Relaxed structures from a DFT study of these cases:
- (cyclopentadienyl)tris(dimethylamido)hafnium adsorbed on a full inhibitor layer of ethanethiol (bound by EtSH + OH* → C2H5S* + H2O; 3.3 per nm²) on amorphous HfO2 with 6.7 OH per nm²
- the reaction O-H* + HfCp(NMe2)3 → O-Hf(C5H5)(NMe2)2* + HNMe2 (HfCp(NMe2)3 = (cyclopentadienyl)tris(dimethylamido)hafnium) at a full inhibitor layer of ethanethiol (bound by EtSH + OH* → C2H5S* + H2O; 3.3 per nm²) on amorphous HfO2 with 6.7 OH per nm²
- the reaction [C2H5S]* + HfCp(NMe2)3 → NMe2* + [C2H5S]Hf(C5H5)(NMe2)2 (HfCp(NMe2)3 = (cyclopentadienyl)tris(dimethylamido)hafnium) at a full inhibitor layer of ethanethiol (bound by EtSH + OH* → C2H5S* + H2O; 3.3 per nm²) on amorphous HfO2 with 6.7 OH per nm²
- (cyclopentadienyl)tris(dimethylamido)hafnium adsorbed on a full inhibitor layer of ethanethiol (bound by EtSH + OH* → C2H5S* + H2O; 3.3 per nm²), less one molecule per cell, on amorphous HfO2 with 6.7 OH per nm²
- the reaction [C2H5S]* + HfCp(NMe2)3 → NMe2* + [C2H5S]Hf(C5H5)(NMe2)2 (HfCp(NMe2)3 = (cyclopentadienyl)tris(dimethylamido)hafnium) at a full inhibitor layer of ethanethiol (bound by EtSH + OH* → C2H5S* + H2O; 3.3 per nm²), less one molecule per cell, on amorphous HfO2 with 6.7 OH per nm²
- the reaction O-H* + HfCp(NMe2)3 → O-Hf(C5H5)(NMe2)2* + HNMe2 (HfCp(NMe2)3 = (cyclopentadienyl)tris(dimethylamido)hafnium) at a full inhibitor layer of ethanethiol (bound by EtSH + OH* → C2H5S* + H2O; 3.3 per nm²), less one molecule per cell, on amorphous HfO2 with 6.7 OH per nm²

They can include metastable forms and reference structures, such as a clean host or a free molecule. Learned potentials proposed many of the starting structures, and made any amorphous part.

A slab (C6H26Hf28O60S3), relaxed in r2SCAN+rVV10 with the first 49 atoms held:
123
Lattice="11.0452 0 0 -0.3012 10.8186 0 0 0 30" pbc="T T F"
H 3.936 6.808 6
O 4.147 7.473 6.655
H 0.503 1.544 7.021
H 2.618 3.776 7.005
O 1.034 0.885 7.479
O 1.971 3.436 7.627
H 6.892 8.544 7.691
O 1.544 9.102 7.87
O 9.528 8.735 8.066
Hf 3.057 7.979 8.209
H 4.377 10.627 8.22
O 2.018 6.307 8.3
O 4.565 9.685 8.312
O 6.901 8.257 8.61
Hf -0.088 9.996 8.559
O 10.165 4.413 8.75
Hf 2.333 1.742 8.914
O 4.261 1.958 8.916
Hf 1.026 4.792 8.981
H 6.879 6.044 8.958
O 9.872 0.572 9.287
O 6.962 5.309 9.578
O 7.571 2.533 9.751
Hf 8.725 8.243 9.782
O 1.72 0.124 9.932
Hf 5.617 9.168 10.042
O 1.548 3.061 10.13
Hf 8.717 4.309 10.109
O 3.958 7.954 10.117
Hf 5.618 2.347 10.356
O 9.403 6.454 10.389
O 10.53 9.066 10.431
O 5.564 0.263 10.567
Hf 8.797 1.012 10.78
O 7.66 9.826 10.836
O 0.983 5.385 10.872
O 5.046 4.194 10.951
O 6.887 7.56 10.973
O 9.74 2.813 11.216
Hf 6.206 5.764 11.69
O 1.466 8.172 11.661
Hf 0.733 10.249 11.7
Hf -0.152 6.857 11.828
Hf 0.517 3.438 11.92
O 7.726 4.499 11.956
O 4.279 2.079 12.061
O 6.846 1.814 12.203
Hf 3.387 7.977 12.179
O 5.192 9.052 12.168
O 9.971 0.188 12.258
O 1.006 1.501 12.36
O 4.185 6.154 12.365
O 10.283 5.033 12.614
O 2.802 10.187 12.589
Hf 5.13 0.316 12.681
Hf 7.384 8.718 12.733
Hf 4.027 3.96 12.807
O 9.402 8.123 12.797
O 2.042 4.132 13.184
O 6.859 6.857 13.382
O 6.66 10.45 13.535
Hf 7.387 3.183 13.596
O 5.778 4.397 13.624
O 0.427 9.895 13.714
O 0.385 6.852 13.917
Hf 10.78 1.073 13.994
O 8.842 1.792 14.276
O -0.023 3.144 14.268
O 3.03 8.071 14.258
O 3.792 2.767 14.532
O 4.421 0.16 14.643
Hf 10.276 5.126 14.598
Hf 10.13 8.604 14.746
Hf 2.225 10.093 14.744
O 8.283 4.729 14.821
O 7.895 8.708 14.911
O 6.468 1.929 15.047
Hf 7.882 0.249 15.15
O 1.576 1.165 15.061
Hf 1.939 3.324 15.148
H 4.832 7.593 15.051
Hf 7.474 6.653 15.261
O 9.578 10.533 15.348
O 3.303 5.217 15.404
Hf 1.887 6.826 15.413
O 9.491 6.83 15.624
O 5.435 7.188 15.699
O 0.91 8.592 15.837
O 0.823 5.032 15.856
Hf 4.635 1.713 16
H 6.313 3.603 16.599
O 5.369 3.617 16.797
Hf 4.606 5.606 16.822
O 2.881 2.695 16.944
O 6.77 5.893 17.118
O 3.07 7.105 17.131
S 3.1 10.425 17.222
S 6.747 0.442 17.409
H 1.135 0.348 17.493
H 3.175 8.02 17.452
H 5.794 8.949 17.551
H 3.03 3.271 17.722
H 7.271 5.313 17.697
H 8.307 8.916 17.748
C 1.903 0.023 18.196
C 6.315 9.625 18.231
H 0.872 8.82 18.39
C 7.675 9.08 18.625
H 2.17 0.877 18.818
C 1.136 9.663 19.03
S 3.977 4.87 19.132
H 7.557 8.122 19.138
H 5.678 9.779 19.103
H 1.949 6.163 19.283
H 8.201 9.768 19.289
H 0.252 9.945 19.609
H 1.91 9.343 19.73
C 2.826 6.058 19.921
H 3.319 7.03 19.964
H 1.939 4.621 21.272
C 2.443 5.587 21.313
H 1.769 6.308 21.782
H 3.325 5.479 21.946

A slab (C6H26Hf28O60S3), relaxed in r2SCAN+rVV10 with the first 49 atoms held:
123
Lattice="11.0452 0 0 -0.3012 10.8186 0 0 0 30" pbc="T T F"
H 3.936 6.808 6
O 4.147 7.473 6.655
H 0.503 1.544 7.021
H 2.618 3.776 7.005
O 1.034 0.885 7.479
O 1.971 3.436 7.627
H 6.892 8.544 7.691
O 1.544 9.102 7.87
O 9.528 8.735 8.066
Hf 3.057 7.979 8.209
H 4.377 10.627 8.22
O 2.018 6.307 8.3
O 4.565 9.685 8.312
O 6.901 8.257 8.61
Hf -0.088 9.996 8.559
O 10.165 4.413 8.75
Hf 2.333 1.742 8.914
O 4.261 1.958 8.916
Hf 1.026 4.792 8.981
H 6.879 6.044 8.958
O 9.872 0.572 9.287
O 6.962 5.309 9.578
O 7.571 2.533 9.751
Hf 8.725 8.243 9.782
O 1.72 0.124 9.932
Hf 5.617 9.168 10.042
O 1.548 3.061 10.13
Hf 8.717 4.309 10.109
O 3.958 7.954 10.117
Hf 5.618 2.347 10.356
O 9.403 6.454 10.389
O 10.53 9.066 10.431
O 5.564 0.263 10.567
Hf 8.797 1.012 10.78
O 7.66 9.826 10.836
O 0.983 5.385 10.872
O 5.046 4.194 10.951
O 6.887 7.56 10.973
O 9.74 2.813 11.216
Hf 6.206 5.764 11.69
O 1.466 8.172 11.661
Hf 0.733 10.249 11.7
Hf -0.152 6.857 11.828
Hf 0.517 3.438 11.92
O 7.726 4.499 11.956
O 4.279 2.079 12.061
O 6.846 1.814 12.203
Hf 3.387 7.977 12.179
O 5.192 9.052 12.168
O 9.972 0.189 12.258
O 1.006 1.501 12.36
O 4.184 6.154 12.364
O 10.283 5.034 12.613
O 2.802 10.186 12.59
Hf 5.131 0.317 12.681
Hf 7.384 8.718 12.732
Hf 4.026 3.96 12.806
O 9.402 8.122 12.797
O 2.042 4.133 13.184
O 6.858 6.858 13.382
O 6.661 10.449 13.534
Hf 7.387 3.183 13.597
O 5.778 4.396 13.623
O 0.427 9.894 13.714
O 0.386 6.852 13.918
Hf 10.78 1.073 13.994
O 8.842 1.791 14.276
O -0.024 3.145 14.267
O 3.031 8.069 14.261
O 3.79 2.767 14.531
O 4.421 0.159 14.642
Hf 10.275 5.126 14.597
Hf 10.13 8.604 14.746
Hf 2.225 10.092 14.743
O 8.283 4.73 14.819
O 7.895 8.709 14.911
O 6.466 1.925 15.042
Hf 7.883 0.248 15.15
O 1.576 1.165 15.061
Hf 1.938 3.325 15.147
H 4.83 7.592 15.05
Hf 7.475 6.654 15.261
O 9.578 10.532 15.349
O 3.301 5.217 15.412
Hf 1.887 6.824 15.417
O 9.491 6.831 15.625
O 5.434 7.191 15.7
O 0.911 8.592 15.837
O 0.822 5.031 15.856
Hf 4.635 1.712 15.997
H 6.315 3.605 16.63
O 5.363 3.619 16.791
Hf 4.61 5.611 16.826
O 2.877 2.692 16.944
O 6.775 5.894 17.115
O 3.065 7.102 17.145
S 3.101 10.423 17.222
S 6.751 0.465 17.409
H 3.175 8.023 17.445
H 1.155 0.396 17.498
H 5.752 8.992 17.613
H 3.017 3.262 17.725
H 7.279 5.331 17.707
H 8.262 8.886 17.747
C 1.908 0.031 18.197
H 0.804 8.852 18.33
C 6.306 9.668 18.265
C 7.661 9.095 18.637
H 2.192 0.86 18.844
C 1.103 9.663 18.995
S 4.032 4.85 19.141
H 5.697 9.854 19.149
H 7.528 8.156 19.18
H 8.226 9.784 19.264
H 2.25 6.449 19.422
H 4.308 7.839 19.599
H 0.236 9.957 19.591
H 1.871 9.291 19.676
C 3.078 6.119 20.048
C 3.945 7.289 20.47
H 2.666 5.613 20.921
H 4.813 6.946 21.034
H 3.382 7.986 21.097

A slab (C17H49Hf29N3O60S3), relaxed in r2SCAN+rVV10 with the first 49 atoms held:
161
Lattice="11.0452 0 0 -0.3012 10.8186 0 0 0 32.5" pbc="T T F"
H 3.936 6.808 6
O 4.147 7.473 6.655
H 0.503 1.544 7.021
H 2.618 3.776 7.005
O 1.034 0.885 7.479
O 1.971 3.436 7.627
H 6.892 8.544 7.691
O 1.544 9.102 7.869
O 9.528 8.735 8.066
Hf 3.057 7.979 8.209
H 4.377 10.627 8.22
O 2.018 6.307 8.3
O 4.565 9.685 8.312
O 6.901 8.257 8.61
Hf -0.088 9.996 8.559
O 10.165 4.413 8.75
Hf 2.333 1.742 8.914
O 4.261 1.958 8.916
Hf 1.026 4.792 8.981
H 6.879 6.044 8.958
O 9.872 0.572 9.287
O 6.962 5.309 9.578
O 7.571 2.533 9.751
Hf 8.725 8.243 9.782
O 1.72 0.124 9.932
Hf 5.617 9.168 10.042
O 1.548 3.061 10.13
Hf 8.717 4.309 10.109
O 3.958 7.954 10.117
Hf 5.618 2.347 10.356
O 9.403 6.454 10.389
O 10.53 9.066 10.431
O 5.564 0.263 10.567
Hf 8.797 1.012 10.78
O 7.66 9.826 10.836
O 0.983 5.385 10.872
O 5.046 4.194 10.951
O 6.887 7.56 10.973
O 9.74 2.813 11.216
Hf 6.206 5.764 11.69
O 1.466 8.172 11.661
Hf 0.733 10.249 11.7
Hf -0.152 6.857 11.828
Hf 0.517 3.438 11.92
O 7.726 4.499 11.956
O 4.279 2.079 12.061
O 6.846 1.814 12.203
Hf 3.387 7.977 12.179
O 5.192 9.052 12.168
O 9.955 0.183 12.265
O 0.997 1.492 12.344
O 4.178 6.148 12.357
O 10.282 5.032 12.591
O 2.802 10.187 12.591
Hf 5.12 0.312 12.685
Hf 7.38 8.731 12.733
Hf 4.034 3.964 12.803
O 9.389 8.11 12.798
O 2.057 4.142 13.177
O 6.822 6.873 13.385
O 6.65 10.46 13.545
Hf 7.374 3.176 13.61
O 5.779 4.405 13.628
O 0.415 9.882 13.704
O 0.385 6.848 13.91
Hf 10.772 1.066 13.986
O -0.022 3.143 14.228
O 8.829 1.784 14.295
O 3.04 8.067 14.259
O 3.816 2.801 14.577
Hf 10.278 5.132 14.572
O 4.414 0.155 14.659
Hf 10.132 8.598 14.745
Hf 2.216 10.077 14.741
O 8.305 4.716 14.771
O 7.886 8.723 14.906
O 1.575 1.145 15.012
O 6.449 1.94 15.088
Hf 1.925 3.338 15.139
Hf 7.875 0.243 15.165
Hf 7.467 6.645 15.234
H 4.92 7.765 15.35
Hf 1.921 6.796 15.407
O 9.576 10.531 15.361
O 3.301 5.2 15.512
O 9.477 6.825 15.613
O 0.805 5.019 15.841
O 0.912 8.58 15.819
O 5.524 7.246 15.906
Hf 4.612 1.712 16.021
H 7.208 4.63 16.818
O 2.737 2.604 16.906
O 6.819 5.509 16.882
H -0.006 2.516 16.993
Hf 4.653 5.616 16.961
O 3.034 7.084 17.135
H 9.284 2.563 17.224
O 5.155 3.502 17.178
S 3.066 10.396 17.251
H 1.09 0.31 17.352
S 6.738 0.464 17.453
H 3.13 7.969 17.524
C 10.249 2.567 17.744
H 8.196 8.877 17.677
H 5.668 9.018 17.712
H 2.581 2.988 17.781
H 5.828 3.334 17.846
H 10.227 4.707 18.001
C 1.485 10.772 18.11
H 0.765 8.736 18.154
H 10.322 1.649 18.327
C 6.286 9.673 18.324
C 10.386 3.809 18.602
C 7.639 9.047 18.603
H 1.981 0.779 18.797
C 0.926 9.565 18.843
N 4.667 5.895 19.013
H 7.508 8.08 19.097
H 6.62 5.086 19.197
H 8.253 9.684 19.243
H 5.741 9.876 19.248
H 4.178 1.701 19.305
S 1.005 4.051 19.342
H -0.042 9.823 19.284
H 9.646 3.813 19.405
H 2.752 6.697 19.376
H 1.59 9.233 19.644
C 5.809 5.481 19.812
C 3.673 6.461 19.904
H 3.756 3.264 20.027
C 4.044 2.23 20.261
H 9.757 1.521 20.361
H 6.223 6.332 20.377
H 4.051 7.38 20.387
H 3.352 10.46 20.471
H 5.533 4.718 20.557
H 3.416 5.754 20.704
H 5.023 2.271 20.761
N 3.051 1.562 21.095
C 10.271 1.63 21.303
C 3.474 0.214 21.392
Hf 1.491 2.799 21.429
H 0.13 10.588 21.433
C 0.118 0.702 21.876
H 4.416 0.215 21.96
H 9.552 3.613 22.028
H 2.423 10.507 21.983
C 10.155 2.732 22.189
H 0.681 5.461 22.303
N 2.409 4.272 22.484
H 2.171 6.369 22.546
C 1.639 5.45 22.832
H 4.253 3.365 22.894
H 4.288 5.141 22.889
C 0.568 1.23 23.111
C 3.688 4.259 23.16
C 10.975 2.48 23.313
H 1.271 0.763 23.785
H 1.438 5.505 23.913
H 0.066 3.133 24.161
H 3.568 4.274 24.254

A slab (C6H27Hf28NO60S2), relaxed in r2SCAN+rVV10 with the first 49 atoms held:
124
Lattice="11.0452 0 0 -0.3012 10.8186 0 0 0 32.5" pbc="T T F"
H 3.936 6.808 6
O 4.147 7.473 6.655
H 0.503 1.544 7.021
H 2.618 3.776 7.005
O 1.034 0.885 7.479
O 1.971 3.436 7.627
H 6.892 8.544 7.691
O 1.544 9.102 7.869
O 9.528 8.735 8.066
Hf 3.057 7.979 8.209
H 4.377 10.627 8.22
O 2.018 6.307 8.3
O 4.565 9.685 8.312
O 6.901 8.257 8.61
Hf -0.088 9.996 8.559
O 10.165 4.413 8.75
Hf 2.333 1.742 8.914
O 4.261 1.958 8.916
Hf 1.026 4.792 8.981
H 6.879 6.044 8.958
O 9.872 0.572 9.287
O 6.962 5.309 9.578
O 7.571 2.533 9.751
Hf 8.725 8.243 9.782
O 1.72 0.124 9.932
Hf 5.617 9.168 10.042
O 1.548 3.061 10.13
Hf 8.717 4.309 10.109
O 3.958 7.954 10.117
Hf 5.618 2.347 10.356
O 9.403 6.454 10.389
O 10.53 9.066 10.431
O 5.564 0.263 10.567
Hf 8.797 1.012 10.78
O 7.66 9.826 10.836
O 0.983 5.385 10.872
O 5.046 4.194 10.951
O 6.887 7.56 10.973
O 9.74 2.813 11.216
Hf 6.206 5.764 11.69
O 1.466 8.172 11.661
Hf 0.733 10.249 11.7
Hf -0.152 6.857 11.828
Hf 0.517 3.438 11.92
O 7.726 4.499 11.956
O 4.279 2.079 12.061
O 6.846 1.814 12.203
Hf 3.387 7.977 12.179
O 5.192 9.052 12.168
O 9.961 0.187 12.264
O 1 1.498 12.353
O 4.176 6.147 12.361
O 10.286 5.031 12.6
O 2.798 10.186 12.587
Hf 5.131 0.314 12.68
Hf 7.381 8.725 12.732
Hf 4.028 3.962 12.802
O 9.392 8.113 12.795
O 2.05 4.141 13.191
O 6.82 6.87 13.391
O 6.659 10.457 13.534
Hf 7.374 3.179 13.609
O 5.774 4.404 13.627
O 0.417 9.888 13.708
O 0.384 6.851 13.913
Hf 10.774 1.069 13.992
O 8.831 1.786 14.291
O -0.026 3.141 14.251
O 3.031 8.068 14.257
O 4.418 0.133 14.644
O 3.81 2.797 14.569
Hf 10.277 5.13 14.582
Hf 10.13 8.599 14.745
Hf 2.214 10.073 14.739
O 8.299 4.721 14.777
O 7.892 8.725 14.902
O 1.58 1.157 15.036
O 6.438 1.919 15.046
Hf 7.881 0.241 15.157
Hf 1.923 3.325 15.152
Hf 7.469 6.648 15.245
Hf 1.91 6.805 15.409
H 4.945 7.823 15.378
O 9.579 10.532 15.355
O 3.301 5.19 15.525
O 9.476 6.829 15.612
O 0.808 5.025 15.85
O 0.909 8.58 15.829
O 5.537 7.285 15.925
Hf 4.621 1.688 15.99
H 7.205 4.67 16.913
O 6.809 5.547 16.922
Hf 4.643 5.628 16.936
O 2.713 2.606 16.959
O 5.154 3.5 17.102
O 3.049 7.116 17.119
S 3.097 10.406 17.219
S 6.754 0.496 17.436
H 1.12 0.289 17.498
H 3.148 8.009 17.491
H 3.015 3.212 17.643
H 8.155 8.842 17.613
H 5.65 9.078 17.776
H 5.731 3.314 17.851
C 1.591 10.784 18.197
C 6.316 9.725 18.344
H 0.877 8.755 18.36
C 7.666 9.068 18.564
H 2.14 0.817 18.831
N 4.394 5.598 18.986
C 1.146 9.586 19.014
H 7.537 8.127 19.106
H 8.338 9.71 19.136
H 2.44 6.334 19.219
H 6.359 4.853 19.259
H 5.828 9.957 19.291
H 0.269 9.848 19.611
H 1.933 9.255 19.696
C 5.424 4.984 19.809
C 3.251 5.922 19.816
H 5.112 4.002 20.205
H 2.872 5.031 20.341
H 3.516 6.656 20.592
H 5.659 5.614 20.678

A molecule (C11H22HfN2S), relaxed in r2SCAN+rVV10:
37
C11H22HfN2S
C -2.064 -0.154 -4.102
C -1.984 -0.335 -2.596
S -0.242 -0.599 -2.078
H -3.102 -0.016 -4.415
H -1.489 0.716 -4.418
H -1.662 -1.026 -4.618
H -2.382 0.542 -2.085
H -2.568 -1.203 -2.285
Hf 0.082 -0.176 0.326
C -2.044 0.236 1.682
C -2.339 -0.814 0.79
C -1.518 -1.92 1.128
C -0.718 -1.551 2.232
C -1.031 -0.21 2.565
H -2.492 1.218 1.671
H -3.06 -0.784 -0.011
H -1.502 -2.872 0.618
H 0.019 -2.171 2.721
H -0.577 0.364 3.359
C 3.181 -0.405 0.865
N 1.927 -0.999 0.456
C 2.063 -2.427 0.241
H 3.058 0.663 1.048
H 3.562 -0.866 1.788
H 3.953 -0.537 0.094
H 2.404 -2.946 1.149
H 1.113 -2.868 -0.072
H 2.789 -2.638 -0.557
C 1.377 2.301 -0.444
N 0.468 1.796 0.579
C 0.056 2.866 1.456
H 1.72 1.499 -1.103
H 0.889 3.055 -1.078
H 2.265 2.765 0.01
H -0.477 3.656 0.906
H 0.925 3.341 1.934
H -0.6 2.5 2.244
